Relaxed structures from a DFT study of interstitial H in amorphous In-Ga oxide (In:Ga = 2:1)

They can include metastable forms and reference structures, such as a clean host or a free molecule. Learned potentials proposed many of the starting structures, and made any amorphous part.

A periodic cell (Ga24HIn48O108, charge -1), relaxed in r2SCAN:
181
Lattice="13.2815 0 0 0 13.2815 0 0 0 13.2815" pbc="T T T"
O 10.067 8.43 0.055
O 12.739 9.198 0.135
Ga 7.084 12.025 0.132
O 3.273 0.625 0.178
In 8.623 1.493 0.23
Ga 1.749 1.687 0.244
O 5.469 3.918 0.206
O 8.339 4.927 0.166
In 10.03 6.257 0.24
In 0.166 11.149 0.252
O 8.852 12.674 0.282
In 3.631 11.967 0.388
In 12.023 0.819 0.469
In 4.93 1.874 0.492
Ga 12.685 4.192 0.618
In 3.24 4.938 0.56
O 6.979 7.667 0.565
O 0.079 2.429 0.709
O 4.378 6.714 0.71
In 3.265 8.692 0.666
O 2.169 10.672 1.008
O 2.892 2.943 1.197
O 5.51 12.094 1.162
O 10.439 1.819 1.295
Ga 7.006 4.309 1.252
O 12.189 6.745 1.297
In 8.52 8.746 1.496
O 7.708 10.726 1.635
O 11.747 12.322 1.563
O 7.619 2.603 1.706
In 11.793 8.723 1.946
O 4.803 9.244 1.881
In 9.588 11.814 2.114
O 11.996 4.243 2.318
O 9.655 6.87 2.25
In 5.643 7.338 2.356
O 5.097 1.47 2.538
O 2.616 5.178 2.511
O 2.132 8.22 2.474
O 13.17 10.407 2.552
O 6.646 5.44 2.653
O 10.081 9.736 2.652
In 5.851 10.78 2.763
In 10.719 2.788 3.088
Ga 2.77 3.326 3.115
In 1.893 10.22 3.127
O 8.841 0.182 3.194
In 7.051 1.198 3.173
In 11.44 5.943 3.336
Ga 12.397 11.92 3.338
O 2.325 1.333 3.37
Ga 2.651 6.748 3.441
O 7.297 8.222 3.359
O 3.615 11.428 3.621
In 4.018 0.175 3.727
In 8.304 6.282 3.727
O 9.65 4.6 3.872
O 11.921 7.894 3.944
O 12.297 1.645 4.044
O 4.404 6.947 4.032
O 6.219 12.629 3.978
O 10.741 11.738 4.127
O 1.251 3.449 4.21
O 4.221 3.695 4.292
Ga 0.841 1.544 4.414
O 0.474 12.503 4.459
O 5.841 10.077 4.75
O 1.417 6.533 4.786
In 10.5 9.478 4.823
O 6.952 2.41 4.861
O 9.996 2.175 5.046
In 9.708 0.037 5.072
Ga 7.353 8.898 5.149
O 12.3 5.2 5.241
Ga 0.845 4.827 5.316
In 5.13 5.43 5.264
O 9.059 7.792 5.261
O 1.821 10.02 5.259
Ga 5.173 2.508 5.352
O 12.512 9.958 5.445
In 8.533 3.67 5.477
O 7.261 5.466 5.484
In 0.238 8.137 5.517
O 8.26 10.565 5.459
Ga 6.788 11.786 5.513
In 3.902 10.614 5.628
O 4.447 0.874 5.664
Ga 11.853 1.881 5.897
Ga 0.418 11.251 5.872
O 0.496 1.554 6.261
O 11.219 0.254 6.489
O 8.2 12.849 6.527
O 5.151 3.658 6.8
Ga 11.507 5.667 6.839
O 3.852 5.997 6.83
O 6.808 8.176 6.786
O 9.762 5.05 6.923
O 11.896 7.514 6.851
O 10.351 10.041 6.904
O 5.508 11.657 6.854
O 1.326 4.409 7.034
O 4.117 9.141 6.994
In 8.314 6.695 7.081
O 2.835 12.068 7.13
O 11.672 3.214 7.222
O 1.4 7.878 7.346
Ga 8.931 11.108 7.296
Ga 3.215 7.62 7.398
O 8.342 2.833 7.498
In 4.699 0.156 7.711
H 2.648 11.323 7.729
O 0.13 11.876 7.664
In 1.375 0.38 7.759
In 3.282 4.174 7.841
Ga 10.967 8.726 7.96
O 3.096 1.546 8.078
Ga 10.003 3.437 8.123
In 5.89 9.599 8.087
In 8.359 0.752 8.367
O 6.256 1.38 8.522
In 0.085 3.431 8.489
In 6.52 3.57 8.458
O 9.623 7.606 8.537
O 7.697 10.556 8.524
In 11.542 13.229 8.49
O 12.286 5.531 8.563
O 7.271 5.602 8.572
O 9.771 12.17 8.699
In 0.139 7.287 8.882
O 10.253 1.636 8.975
O 3.934 7.522 9.132
O 12.358 9.124 9.13
O 13.197 1.179 9.16
O 2.026 3.488 9.433
O 4.752 4.476 9.397
In 5.648 6.484 9.48
O 4.887 10.524 9.628
In 0.291 10.831 9.629
O 9.942 4.155 9.827
O 2.181 10.03 9.871
O 4.329 13.177 9.919
O 6.61 8.388 10.043
In 3.023 1.638 10.203
O 1.641 12.684 10.164
O 7.893 0.046 10.294
O 1.428 6.507 10.275
In 8.607 7.96 10.317
In 8.45 11.365 10.34
Ga 3.369 11.535 10.272
O 12.684 3.781 10.529
O 6.794 3.268 10.609
In 11.343 5.532 10.614
In 2.776 8.144 10.701
O 9.64 9.718 10.694
In 6.172 1.056 10.768
In 10.955 2.444 10.853
In 1.435 4.525 11.137
Ga 0.401 0.505 11.15
Ga 5.088 4.095 11.346
O 9.381 6.326 11.339
O 12.184 7.341 11.251
Ga 5.523 9.941 11.255
In 8.324 4.429 11.404
O 4.546 2.258 11.484
O 6.13 5.79 11.456
O 12.597 11.014 11.473
O 11.891 0.779 11.628
O 1.522 1.983 11.642
O 3.404 4.844 11.81
In 11.353 9.272 11.759
O 9.213 2.549 11.899
O 6.983 10.9 11.898
O 3.977 10.994 11.942
O 4.648 8.444 11.97
O 1.941 8.06 12.571
O 11.341 4.768 12.713
Ga 5.719 7.079 12.689
O 6.574 0.715 12.868
In 0.165 7.131 12.95
O 0.909 5.1 13.146
O 0.657 13.174 13.102

A periodic cell (Ga24HIn48O108, charge -1), relaxed in HSE06:
181
Lattice="13.2815 0 0 0 13.2815 0 0 0 13.2815" pbc="T T T"
O 8.348 4.912 0.144
O 10.043 8.414 0.058
O 12.718 9.198 0.142
Ga 7.079 12.04 0.136
O 3.273 0.647 0.239
In 8.65 1.492 0.244
Ga 1.762 1.72 0.239
O 5.476 3.901 0.202
In 10.014 6.263 0.228
In 0.158 11.134 0.247
O 8.837 12.686 0.318
In 3.601 11.989 0.402
In 12.039 0.815 0.479
In 4.951 1.867 0.497
Ga 12.685 4.205 0.607
In 3.247 4.95 0.56
O 6.982 7.674 0.559
O 0.082 2.436 0.687
O 4.378 6.726 0.701
In 3.249 8.688 0.714
O 2.168 10.679 1.024
O 5.492 12.06 1.14
O 2.892 2.97 1.208
Ga 7.016 4.3 1.234
O 10.459 1.801 1.326
O 12.212 6.759 1.306
In 8.516 8.747 1.502
O 7.708 10.723 1.646
O 11.74 12.322 1.568
O 7.611 2.586 1.688
O 4.819 9.233 1.876
In 11.798 8.716 1.955
In 9.578 11.812 2.131
O 9.661 6.851 2.242
O 12.002 4.251 2.309
In 5.656 7.331 2.346
O 5.113 1.445 2.533
O 2.633 5.204 2.505
O 2.157 8.254 2.523
O 13.169 10.395 2.543
O 6.677 5.449 2.618
O 10.088 9.73 2.649
In 5.843 10.781 2.758
In 10.749 2.797 3.097
Ga 2.797 3.355 3.12
O 8.825 0.163 3.216
In 7.057 1.199 3.18
In 1.881 10.255 3.151
In 11.444 5.942 3.325
Ga 12.385 11.896 3.331
O 2.352 1.364 3.408
O 7.301 8.21 3.356
Ga 2.668 6.76 3.455
O 3.603 11.449 3.646
In 4.027 0.186 3.746
In 8.312 6.278 3.718
O 9.662 4.6 3.877
O 11.916 7.881 3.942
O 4.428 6.927 4.022
O 6.215 12.625 3.972
O 12.327 1.69 4.062
O 10.731 11.734 4.126
O 1.287 3.49 4.223
O 4.255 3.717 4.284
Ga 0.865 1.612 4.427
O 0.464 12.459 4.44
O 5.828 10.077 4.736
O 6.964 2.425 4.847
O 1.426 6.545 4.792
In 10.505 9.454 4.816
O 10.006 2.172 5.033
In 9.715 0.039 5.075
Ga 7.344 8.899 5.142
O 12.31 5.208 5.245
O 9.054 7.789 5.248
Ga 5.192 2.528 5.35
Ga 0.852 4.849 5.336
In 5.139 5.442 5.285
O 1.833 10.023 5.269
O 12.515 9.934 5.441
In 8.549 3.666 5.473
O 7.266 5.457 5.461
In 0.235 8.126 5.52
O 8.235 10.564 5.466
Ga 6.777 11.788 5.511
In 3.912 10.609 5.646
O 4.473 0.898 5.664
Ga 11.866 1.879 5.906
Ga 0.416 11.236 5.865
O 0.505 1.548 6.258
O 11.218 0.26 6.49
O 8.208 12.85 6.518
O 5.146 3.664 6.805
Ga 11.506 5.653 6.842
O 3.855 6.002 6.835
O 11.9 7.497 6.84
O 6.806 8.172 6.769
O 5.493 11.68 6.84
O 9.761 5.043 6.926
O 10.336 10.023 6.883
O 1.332 4.401 7.045
O 4.13 9.141 7.02
In 8.3 6.689 7.064
O 2.832 12.082 7.123
O 11.678 3.213 7.231
O 1.405 7.857 7.34
Ga 8.923 11.099 7.281
Ga 3.22 7.624 7.419
O 8.345 2.826 7.493
In 4.691 0.171 7.706
H 2.621 11.341 7.711
O 0.144 11.86 7.65
In 1.362 0.374 7.761
In 3.286 4.186 7.847
Ga 10.969 8.712 7.935
O 3.077 1.543 8.084
Ga 10.003 3.426 8.121
In 5.9 9.559 8.126
In 8.355 0.74 8.356
O 6.257 1.383 8.523
In 0.09 3.423 8.5
In 6.52 3.562 8.456
O 7.237 5.584 8.522
O 9.611 7.608 8.503
O 7.681 10.562 8.508
In 11.537 13.212 8.484
O 12.287 5.539 8.57
O 9.763 12.157 8.685
In 0.143 7.283 8.865
O 10.245 1.618 8.968
O 13.189 1.184 9.142
O 12.359 9.101 9.103
O 3.905 7.481 9.16
O 2.028 3.512 9.442
O 4.755 4.455 9.4
In 5.641 6.46 9.477
O 4.867 10.514 9.64
In 0.264 10.818 9.629
O 9.968 4.132 9.831
O 2.156 10.026 9.889
O 4.314 13.185 9.897
O 6.628 8.324 9.951
In 3.036 1.665 10.192
Ga 3.334 11.553 10.246
O 1.617 12.662 10.151
O 7.873 0.024 10.267
O 1.395 6.551 10.307
In 8.607 7.934 10.282
In 8.434 11.348 10.315
O 12.691 3.786 10.534
O 6.811 3.283 10.612
In 11.351 5.524 10.624
In 2.775 8.168 10.719
O 9.599 9.698 10.718
In 6.178 1.054 10.761
In 10.976 2.414 10.827
In 1.437 4.569 11.125
Ga 0.415 0.481 11.165
O 9.37 6.307 11.311
O 12.146 7.342 11.28
Ga 5.457 10.043 11.31
Ga 5.096 4.095 11.356
In 8.366 4.389 11.404
O 4.566 2.248 11.471
O 6.08 5.81 11.46
O 12.577 10.977 11.475
O 11.914 0.786 11.645
O 1.547 1.943 11.635
O 3.393 4.804 11.825
In 11.318 9.264 11.779
O 9.258 2.524 11.911
O 6.968 10.928 11.894
O 3.937 11.07 11.934
O 4.657 8.496 11.972
O 1.956 8.052 12.598
O 11.335 4.793 12.722
Ga 5.712 7.118 12.681
O 6.576 0.712 12.861
In 0.157 7.147 12.942
O 0.896 5.116 13.128
O 0.655 13.148 13.108

A periodic cell (Ga24In48O108), relaxed in r2SCAN:
180
Lattice="13.2815 0 0 0 13.2815 0 0 0 13.2815" pbc="T T T"
O 10.067 8.435 0.07
O 12.736 9.201 0.142
O 3.269 0.624 0.24
In 8.627 1.469 0.235
O 5.47 3.91 0.222
O 8.354 4.904 0.171
In 10.023 6.263 0.241
Ga 7.079 11.997 0.169
Ga 1.763 1.697 0.254
In 0.188 11.123 0.273
O 8.851 12.654 0.302
In 3.637 11.963 0.372
In 12.031 0.79 0.478
In 4.945 1.862 0.516
Ga 12.678 4.177 0.618
In 3.261 4.94 0.578
O 7.003 7.652 0.572
O 0.079 2.411 0.692
O 4.394 6.714 0.723
In 3.263 8.683 0.733
O 2.193 10.673 1.047
O 2.89 2.952 1.214
O 5.499 12.065 1.19
O 10.455 1.812 1.29
Ga 7.016 4.297 1.258
O 12.202 6.748 1.305
In 8.52 8.75 1.515
O 11.752 12.305 1.585
O 7.599 2.573 1.688
O 7.702 10.724 1.676
O 4.831 9.23 1.897
In 11.802 8.715 1.963
In 9.586 11.806 2.14
O 12.008 4.235 2.321
O 9.67 6.868 2.256
In 5.662 7.321 2.37
O 2.613 5.194 2.52
O 2.15 8.246 2.546
O 5.096 1.454 2.56
O 13.194 10.399 2.562
O 6.677 5.433 2.656
O 10.092 9.728 2.664
In 5.818 10.773 2.828
In 10.734 2.778 3.09
Ga 2.788 3.341 3.133
O 8.861 0.203 3.191
In 7.052 1.182 3.181
In 1.913 10.248 3.195
In 11.457 5.935 3.343
O 2.334 1.34 3.399
O 7.304 8.218 3.38
Ga 12.397 11.888 3.371
Ga 2.669 6.749 3.477
In 8.322 6.284 3.738
O 3.617 11.427 3.725
In 4.016 0.173 3.773
O 9.672 4.598 3.875
O 12.324 1.662 4.049
O 4.427 6.932 4.047
O 11.931 7.883 3.957
O 6.243 12.624 4.003
O 10.727 11.734 4.134
O 1.277 3.464 4.239
O 4.247 3.725 4.289
Ga 0.862 1.571 4.449
O 0.461 12.474 4.499
O 6.998 2.436 4.835
O 1.426 6.538 4.814
In 10.487 9.467 4.841
O 5.837 10.09 4.815
O 10.014 2.176 5.049
In 9.695 0.037 5.078
Ga 7.338 8.902 5.168
Ga 5.225 2.545 5.33
Ga 0.857 4.836 5.345
O 12.308 5.186 5.258
In 5.146 5.448 5.311
O 9.073 7.785 5.273
O 1.784 10.011 5.323
O 12.495 9.958 5.447
In 8.56 3.677 5.486
O 7.283 5.47 5.493
In 0.249 8.149 5.529
O 8.281 10.558 5.479
Ga 6.769 11.748 5.539
O 4.523 0.921 5.654
Ga 11.86 1.882 5.894
In 3.782 10.738 5.852
Ga 0.399 11.245 5.93
O 0.493 1.552 6.288
O 11.229 0.244 6.458
O 8.227 12.836 6.558
O 5.191 3.674 6.796
O 6.833 8.163 6.808
O 9.772 5.035 6.939
Ga 11.518 5.652 6.855
O 3.849 5.974 6.866
O 11.921 7.497 6.873
O 10.363 10.023 6.926
O 5.546 11.66 6.926
O 4.165 9.095 6.987
O 1.324 4.399 7.061
In 8.325 6.685 7.094
O 2.854 12.241 7.085
O 11.674 3.196 7.243
Ga 8.955 11.103 7.314
Ga 3.228 7.613 7.425
O 1.413 7.87 7.361
O 8.347 2.815 7.507
In 4.618 0.164 7.683
In 1.428 0.328 7.737
O 0.044 11.854 7.721
In 3.287 4.111 7.842
Ga 10.981 8.708 7.974
O 3.09 1.672 8.089
Ga 10.004 3.419 8.137
In 5.911 9.599 8.091
In 8.342 0.74 8.377
In 11.554 13.242 8.447
O 6.235 1.36 8.538
In 0.093 3.391 8.5
In 6.521 3.545 8.474
O 7.734 10.533 8.545
O 12.287 5.516 8.586
O 7.272 5.581 8.578
O 9.648 7.578 8.554
O 9.824 12.148 8.728
In 0.155 7.262 8.872
O 10.253 1.616 8.982
O 13.211 1.131 9.143
O 12.377 9.099 9.141
O 3.906 7.468 9.173
O 4.749 4.434 9.41
O 1.999 3.524 9.473
In 5.642 6.457 9.478
O 4.904 10.521 9.63
In 0.344 10.772 9.621
O 9.943 4.132 9.842
O 2.195 9.957 9.941
O 4.266 13.189 9.908
O 6.611 8.354 10.028
In 3.033 1.687 10.203
Ga 3.354 11.508 10.204
O 1.587 12.596 10.165
O 7.887 0.024 10.295
In 8.599 7.941 10.313
O 1.371 6.533 10.354
In 8.455 11.35 10.354
O 12.672 3.752 10.54
O 6.799 3.252 10.629
In 11.336 5.518 10.62
O 9.633 9.698 10.712
In 6.149 1.021 10.766
In 2.795 8.106 10.764
In 10.967 2.414 10.859
Ga 0.418 0.441 11.17
In 1.42 4.542 11.161
O 9.37 6.312 11.343
O 12.141 7.332 11.288
Ga 5.499 9.974 11.279
Ga 5.093 4.086 11.365
In 8.335 4.402 11.415
O 12.61 10.99 11.448
O 4.552 2.245 11.51
O 6.112 5.787 11.467
O 11.908 0.747 11.63
O 1.531 1.918 11.644
O 3.398 4.829 11.827
In 11.35 9.271 11.769
O 9.229 2.517 11.905
O 6.986 10.89 11.918
O 3.969 11.032 11.911
O 4.657 8.463 11.998
O 1.958 8.021 12.637
O 11.337 4.77 12.721
Ga 5.729 7.09 12.697
O 6.565 0.682 12.87
In 0.158 7.12 12.948
O 0.655 13.129 13.115
O 0.896 5.087 13.155
